Relaxed structures: HfSeS on GaS

In the stack, the two sheets are strained by up to about 3% to share a cell.

The stack (Ga14Hf7S21Se7), relaxed in r2SCAN+rVV10:
49
Lattice="9.61 0 0 -4.805 8.3225 0 0 0 25.0064" pbc="T T F"
S 4.118 0.793 7.023
S 0.685 1.984 7.026
S 6.865 3.169 7.023
S 3.432 4.36 7.022
S 0 5.548 7.024
S -3.43 6.737 7.027
S 2.744 7.924 7.026
Ga -0.001 0 8.076
Ga 6.176 1.187 8.075
Ga 2.745 2.381 8.075
Ga -0.69 3.57 8.076
Ga 5.494 4.754 8.075
Ga 2.059 5.939 8.076
Ga -1.368 7.136 8.075
Ga 9.608 0.001 10.519
Ga 6.176 1.187 10.522
Ga 2.744 2.381 10.521
Ga -0.694 3.573 10.52
Ga 5.494 4.751 10.519
Ga 2.058 5.934 10.519
Ga -1.361 7.139 10.519
S 4.117 0.798 11.577
S 0.677 1.985 11.567
S 6.865 3.17 11.578
S 3.436 4.357 11.577
S 0.001 5.549 11.579
S -3.425 6.74 11.556
S 2.743 7.917 11.566
S 7.863 0.572 14.991
S 1.687 1.755 14.992
S 5.114 2.945 14.982
S -1.062 4.133 14.984
S 2.367 5.326 14.985
S 5.798 6.51 15.001
S -0.377 7.696 14.988
Hf 0.31 0.171 16.404
Hf 3.744 1.359 16.4
Hf 7.174 2.549 16.4
Hf 0.996 3.737 16.399
Hf 4.426 4.924 16.401
Hf -1.749 6.113 16.402
Hf 1.683 7.304 16.4
Se 5.802 0.963 18.03
Se -0.376 2.154 18.031
Se 3.055 3.341 18.031
Se 6.488 4.527 18.031
Se 0.311 5.717 18.031
Se 3.74 6.906 18.031
Se -2.433 8.097 18.031
